Relaxed surfaces of Ca4Ti3O10 (Pmc21)

Miller indices refer to the conventional cell with roughly a = 26.9 Å, b = 5.4 Å, c = 5.4 Å. A slab's termination, or an adsorbate's site, needn't be the most stable one. Unless it was free, the lattice is the bulk crystal's, which may come from another functional.

A (100) slab (16 Ca, 40 O and 12 Ti atoms), relaxed in r2SCAN with the first 40 atoms held:
68
Lattice="5.3912 0 0 0 5.4531 0 0 0 39.9955" pbc="T T F"
O 5.177 1.589 12.978
O 0.214 4.315 12.978
Ti 1.347 2.682 13.276
Ti 4.045 5.408 13.276
O 2.477 1.149 13.517
O 2.914 3.876 13.517
Ca 4.085 2.501 14.983
Ca 1.306 5.228 14.983
O 4.386 0.103 15.176
O 1.005 2.83 15.176
O 1.695 0.105 17.211
O 3.696 2.832 17.211
Ca 1.388 2.505 17.407
Ca 4.004 5.232 17.407
O 5.179 1.16 18.859
O 0.213 3.886 18.859
Ti 4.042 2.684 19.104
Ti 1.349 5.411 19.104
O 2.484 1.592 19.413
O 2.908 4.319 19.413
O 4.445 2.628 21.042
O 0.946 5.355 21.042
Ca 4.008 0.221 21.07
Ca 1.383 2.948 21.07
O 2.479 1.572 22.643
O 2.912 4.299 22.643
Ti 1.342 0.023 22.939
Ti 4.049 2.75 22.939
O 5.173 1.136 23.241
O 0.218 3.862 23.241
O 1.754 0.098 24.848
Ca 1.313 2.515 24.848
O 3.638 2.825 24.848
Ca 4.078 5.241 24.848
O 5.173 1.136 26.455
O 0.218 3.862 26.455
Ti 1.342 0.023 26.758
Ti 4.049 2.75 26.758
O 2.479 1.572 27.053
O 2.912 4.299 27.053
O 4.398 0.135 7.535
O 0.994 2.862 7.535
Ca 4.142 2.445 7.743
Ca 1.249 5.171 7.743
O 2.438 1.107 9.151
O 2.953 3.834 9.151
Ti 1.349 2.655 9.39
Ti 4.042 5.382 9.39
O 5.141 1.632 9.698
O 0.25 4.358 9.698
O 1.731 2.633 11.342
O 3.661 5.359 11.342
Ca 1.331 0.201 11.359
Ca 4.061 2.928 11.359
Ca 4.013 0.224 28.609
Ca 1.378 2.95 28.609
O 4.445 2.626 28.654
O 0.947 5.352 28.654
O 2.448 1.636 30.291
O 2.943 4.363 30.291
Ti 4.044 2.658 30.611
Ti 1.348 5.385 30.611
O 5.141 1.121 30.856
O 0.25 3.847 30.856
Ca 1.442 2.448 32.246
Ca 3.949 5.175 32.246
O 1.709 0.138 32.46
O 3.682 2.865 32.46

A (010) slab (32 Ca, 80 O and 24 Ti atoms), relaxed in r2SCAN:
136
Lattice="5.4531 0 0 0 27.0106 0 0 0 25.3772" pbc="T T F"
O 4.505 1.92 7.679
O 3.665 7.805 7.679
O 3.698 11.675 7.724
O 3.698 15.336 7.724
O 3.665 19.205 7.679
O 4.505 25.091 7.679
O 2.426 0 8.124
O 0.258 9.741 8.153
O 0.258 17.27 8.153
Ca 0.13 0 8.513
Ca 2.578 9.742 8.452
Ca 2.578 17.268 8.452
Ti 2.994 1.82 8.59
Ti 5.17 7.91 8.604
Ti 5.189 11.568 8.646
O 0.191 13.505 8.639
Ca 2.547 13.505 8.647
Ti 5.189 15.442 8.646
Ti 5.17 19.101 8.604
Ti 2.994 25.191 8.59
Ca 0.16 3.665 8.694
O 2.536 3.679 8.672
O 0.178 6.048 8.68
Ca 2.551 6.063 8.686
Ca 2.551 20.948 8.686
O 0.178 20.963 8.68
Ca 0.16 23.346 8.694
O 2.536 23.332 8.672
O 1.652 11.434 9.741
O 1.652 15.577 9.741
O 1.086 1.714 9.789
O 1.64 8.019 9.774
O 1.64 18.991 9.774
O 1.086 25.296 9.789
O 3.781 1.606 10.232
O 4.39 8.106 10.246
O 4.39 18.904 10.246
O 3.781 25.405 10.232
O 4.427 11.357 10.276
O 4.427 15.654 10.276
O 2.938 13.505 10.934
O 5.269 3.85 10.976
O 2.886 5.869 10.973
O 2.886 21.142 10.973
O 5.269 23.161 10.976
Ca 2.859 3.588 11.167
Ca 5.302 6.128 11.174
Ca 5.302 20.882 11.174
Ca 2.859 23.422 11.167
Ti 0.059 1.941 11.323
Ti 2.647 7.771 11.313
Ti 2.641 11.617 11.299
Ti 2.641 15.393 11.299
Ti 2.647 19.239 11.313
Ti 0.059 25.07 11.323
Ca 2.496 0 11.369
Ca 0.209 9.735 11.376
Ca 5.246 13.505 11.38
Ca 0.209 17.276 11.376
O 0.057 0 11.715
O 2.661 9.719 11.707
O 2.661 17.292 11.707
O 1.183 11.913 12.437
O 1.183 15.098 12.437
O 1.518 2.197 12.477
O 1.19 7.528 12.47
O 1.19 19.483 12.47
O 1.518 24.814 12.477
O 4.244 2.197 12.901
O 3.917 7.528 12.907
O 3.91 11.913 12.94
O 3.91 15.098 12.94
O 3.917 19.483 12.907
O 4.244 24.814 12.901
O 2.784 0 13.662
O 5.387 9.719 13.671
O 5.387 17.292 13.671
Ca 5.222 0 14.009
Ca 2.935 9.735 14.001
Ca 2.52 13.505 13.997
Ca 2.935 17.276 14.001
Ti 2.786 1.941 14.054
Ti 5.373 7.771 14.064
Ti 5.367 11.617 14.078
Ti 5.367 15.393 14.078
Ti 5.373 19.239 14.064
Ti 2.786 25.07 14.054
Ca 0.132 3.588 14.21
Ca 2.575 6.128 14.203
Ca 2.575 20.882 14.203
Ca 0.132 23.422 14.21
O 2.543 3.85 14.402
O 0.159 5.869 14.404
O 0.212 13.505 14.443
O 0.159 21.142 14.404
O 2.543 23.161 14.402
O 1.054 1.606 15.145
O 1.664 8.106 15.132
O 1.701 11.357 15.101
O 1.701 15.654 15.101
O 1.664 18.904 15.132
O 1.054 25.405 15.145
O 3.812 1.714 15.589
O 4.367 8.019 15.604
O 4.379 11.434 15.636
O 4.379 15.577 15.636
O 4.367 18.991 15.604
O 3.812 25.296 15.589
Ca 2.886 3.665 16.683
O 5.263 3.679 16.705
O 2.905 6.048 16.697
Ca 5.278 6.063 16.691
Ti 2.463 11.568 16.731
O 2.918 13.505 16.738
Ca 5.274 13.505 16.73
Ti 2.463 15.442 16.731
Ca 5.278 20.948 16.691
O 2.905 20.963 16.697
Ca 2.886 23.346 16.683
O 5.263 23.332 16.705
Ti 0.267 1.82 16.787
Ti 2.444 7.91 16.774
Ti 2.444 19.101 16.774
Ti 0.267 25.191 16.787
Ca 2.856 0 16.865
Ca 5.305 9.742 16.925
Ca 5.305 17.268 16.925
O 2.984 9.741 17.224
O 2.984 17.27 17.224
O 5.153 0 17.253
O 1.778 1.92 17.698
O 0.939 7.805 17.698
O 0.971 11.675 17.653
O 0.971 15.336 17.653
O 0.939 19.205 17.698
O 1.778 25.091 17.698

A (110) slab (32 Ca, 80 O and 24 Ti atoms), relaxed in r2SCAN:
136
Lattice="5.4531 0 0 0 27.5434 0 0 0 27.5216" pbc="T T F"
O 3.612 7.856 7.647
O 0.212 6.013 8.205
Ca 2.465 6.033 8.215
O 0.276 9.601 8.488
O 3.689 11.548 8.543
O 3.607 25.36 8.459
Ti 5.137 7.725 8.568
Ca 2.556 9.531 8.811
O 0.209 23.499 8.994
Ca 2.469 23.524 9.029
O 3.638 1.436 9.269
O 3.708 15.075 9.319
O 0.327 27.075 9.277
Ti 5.184 11.214 9.403
Ti 5.141 25.212 9.353
O 1.65 7.568 9.796
O 0.208 13.09 9.822
Ca 2.573 26.967 9.766
Ca 2.551 13.099 9.858
O 3.665 18.815 10.041
Ti 5.147 1.13 10.144
O 0.297 16.856 10.133
O 2.898 5.133 10.234
O 4.393 7.476 10.226
Ti 5.202 14.973 10.231
Ca 5.3 5.28 10.534
O 1.649 10.817 10.482
Ca 2.602 16.781 10.512
O 0.172 2.92 10.617
Ca 2.529 2.883 10.619
O 1.63 25.031 10.62
O 4.425 10.603 10.937
Ti 5.169 18.535 10.935
O 2.905 22.606 11.036
O 4.38 24.978 11.013
Ti 2.67 6.879 11.183
Ca 5.306 22.751 11.325
O 1.572 0.75 11.406
O 1.662 14.86 11.36
Ca 2.551 20.319 11.353
O 0.174 20.354 11.368
O 4.348 0.502 11.676
Ca 0.243 8.788 11.657
O 4.435 14.835 11.868
O 2.675 8.668 12.042
Ti 2.669 10.634 12.014
Ti 2.685 24.375 12.005
O 2.956 12.571 12.073
O 1.609 18.199 12.144
O 1.23 6.274 12.237
Ca 0.256 26.267 12.434
Ca 5.273 12.475 12.49
O 4.378 17.975 12.486
O 3.966 6.176 12.632
O 2.982 2.591 12.834
Ti 2.671 14.35 12.839
Ti 2.683 0.66 12.903
O 2.665 26.173 12.875
Ca 5.355 2.262 13.01
O 1.241 23.757 13.042
O 1.202 10.679 13.185
Ca 0.252 16.187 13.252
O 3.976 23.665 13.398
O 2.672 16.14 13.64
O 2.981 20.073 13.582
O 3.935 10.575 13.655
Ti 2.676 18.154 13.678
Ca 2.63 4.632 13.76
Ti 5.402 6.224 13.843
Ca 5.356 19.745 13.762
O 0.254 4.304 13.94
O 5.399 8.238 13.881
O 1.208 13.803 13.867
O 1.25 0.713 14.124
Ca 2.979 8.191 14.27
O 3.929 13.698 14.337
O 3.968 0.621 14.48
Ca 2.628 22.116 14.512
Ti 5.41 23.718 14.618
O 5.392 25.748 14.647
Ti 5.398 10.028 14.683
O 0.255 21.787 14.688
O 1.24 18.201 14.889
O 1.652 6.403 15.036
Ca 2.546 11.902 15.031
Ca 2.983 25.654 15.088
O 3.957 18.103 15.285
O 4.335 6.179 15.378
O 0.23 11.806 15.449
Ti 5.412 0.002 15.517
Ti 5.396 13.743 15.508
O 5.401 15.71 15.479
O 1.709 9.543 15.654
O 1.621 23.876 15.846
Ca 2.969 15.589 15.865
O 4.299 23.628 16.116
Ca 2.58 1.626 16.197
O 2.901 4.024 16.154
Ca 5.277 4.058 16.169
O 4.388 9.517 16.161
Ti 5.396 17.498 16.339
O 0.178 1.771 16.486
O 1.653 26.943 16.509
Ti 2.442 5.843 16.586
O 1.699 13.774 16.585
O 2.899 21.458 16.905
Ca 5.256 21.495 16.902
O 4.356 26.89 16.902
Ca 5.328 7.597 17.01
O 4.375 13.561 17.04
Ca 2.573 19.098 16.987
Ti 2.475 9.405 17.291
O 1.666 16.902 17.296
O 0.172 19.245 17.287
O 3.024 7.522 17.389
Ti 2.42 23.248 17.378
O 0.938 5.562 17.48
O 2.935 11.287 17.699
Ca 5.277 11.279 17.664
O 4.376 16.809 17.726
Ca 5.3 24.954 17.755
Ti 2.457 13.164 18.119
O 0.982 9.303 18.202
O 3.053 24.846 18.244
Ti 2.415 26.709 18.169
O 0.912 22.941 18.253
O 2.936 0.879 18.528
Ca 5.196 0.853 18.493
Ca 5.282 14.846 18.71
O 0.962 12.83 18.979
O 3.003 14.777 19.034
Ti 2.41 16.652 18.954
O 0.88 26.561 19.063
Ca 5.192 18.345 19.307
O 2.939 18.365 19.317
O 0.885 16.521 19.875

A (001) slab (32 Ca, 80 O and 24 Ti atoms), relaxed in r2SCAN with the first 56 atoms held:
136
Lattice="5.3912 0 0 0 27.0106 0 0 0 25.5138" pbc="T T F"
Ca 1.306 3.64 11.166
Ca 4.004 6.064 11.17
Ca 4.078 13.505 11.179
Ca 4.004 20.947 11.17
Ca 1.306 23.371 11.166
O 3.659 0 11.3
Ti 4.045 1.933 11.346
Ti 1.349 7.761 11.349
O 0.946 9.699 11.293
O 0.946 17.311 11.293
Ti 1.349 19.249 11.349
Ti 4.045 25.078 11.346
Ti 1.342 11.596 11.414
Ti 1.342 15.415 11.414
O 4.386 3.833 11.494
O 1.695 5.868 11.496
O 1.754 13.505 11.489
O 1.695 21.143 11.496
O 4.386 23.178 11.494
Ca 1.326 0 11.59
Ca 4.008 9.727 11.612
Ca 4.008 17.284 11.612
O 2.477 2.174 12.54
O 5.173 11.898 12.527
O 5.173 15.113 12.527
O 2.477 24.837 12.54
O 5.179 7.516 12.551
O 5.179 19.495 12.551
O 5.177 1.635 12.98
O 2.484 8.071 12.983
O 2.479 11.301 12.963
O 2.479 15.71 12.963
O 2.484 18.94 12.983
O 5.177 25.376 12.98
Ca 4.085 3.64 13.892
Ca 1.388 6.064 13.896
Ca 1.313 13.505 13.906
Ca 1.388 20.947 13.896
Ca 4.085 23.371 13.892
O 1.732 0 14.027
O 4.445 9.699 14.019
O 4.445 17.311 14.019
Ti 1.347 1.933 14.073
Ti 4.042 7.761 14.075
Ti 4.049 11.596 14.141
Ti 4.049 15.415 14.141
Ti 4.042 19.249 14.075
Ti 1.347 25.078 14.073
O 1.005 3.833 14.221
O 3.696 5.868 14.223
O 3.638 13.505 14.216
O 3.696 21.143 14.223
O 1.005 23.178 14.221
Ca 4.065 0 14.317
Ca 1.383 9.727 14.339
Ca 1.383 17.284 14.339
O 5.104 1.78 7.672
O 2.407 7.934 7.693
O 2.43 11.501 7.717
O 2.43 15.51 7.717
O 2.407 19.077 7.693
O 5.104 25.23 7.672
O 1.799 0 8.361
O 4.494 9.695 8.393
O 4.494 17.315 8.393
Ca 4.173 3.675 8.578
Ca 1.484 6.048 8.572
Ca 1.45 13.505 8.556
Ca 1.484 20.962 8.572
Ca 4.173 23.335 8.578
Ti 1.172 1.824 8.654
O 1.206 3.783 8.729
O 3.894 5.915 8.737
Ti 3.867 7.903 8.673
Ti 3.884 11.542 8.7
O 3.973 13.505 8.667
Ti 3.884 15.469 8.7
Ti 3.867 19.108 8.673
O 3.894 21.096 8.737
O 1.206 23.227 8.729
Ti 1.172 25.187 8.654
Ca 4.004 0 8.84
Ca 1.314 9.769 8.85
Ca 1.314 17.241 8.85
O 3.028 2.109 9.725
O 0.33 7.573 9.747
O 0.357 11.819 9.744
O 0.357 15.191 9.744
O 0.33 19.437 9.747
O 3.028 24.902 9.725
O 0.302 1.61 10.264
O 2.999 8.089 10.29
O 3.026 11.329 10.294
O 3.026 15.682 10.294
O 2.999 18.921 10.29
O 0.302 25.401 10.264
O 3.008 2.056 15.149
O 3.008 24.954 15.149
O 0.31 7.65 15.158
O 0.336 11.843 15.191
O 0.336 15.168 15.191
O 0.31 19.361 15.158
O 0.307 1.695 15.655
O 3.003 8.037 15.685
O 3.035 11.408 15.7
O 3.035 15.603 15.7
O 3.003 18.974 15.685
O 0.307 25.315 15.655
Ca 1.218 3.664 16.658
Ca 3.923 6.022 16.673
Ca 3.942 13.505 16.667
Ca 3.923 20.988 16.673
Ca 1.218 23.347 16.658
Ti 3.82 1.96 16.799
Ti 1.137 7.729 16.79
Ti 1.137 19.281 16.79
Ti 3.82 25.051 16.799
Ca 1.256 0 16.916
O 4.353 3.756 16.899
O 1.658 5.951 16.885
Ti 1.122 11.664 16.858
Ti 1.122 15.347 16.858
O 1.658 21.059 16.885
O 4.353 23.255 16.899
O 4.143 0 16.976
Ca 3.972 9.699 16.979
O 1.408 9.751 16.976
O 1.408 17.26 16.976
Ca 3.972 17.312 16.979
O 1.73 13.505 17.139
O 2.315 1.964 17.728
O 5.033 7.74 17.743
O 5.014 11.699 17.747
O 5.014 15.312 17.747
O 5.033 19.27 17.743
O 2.315 25.047 17.728
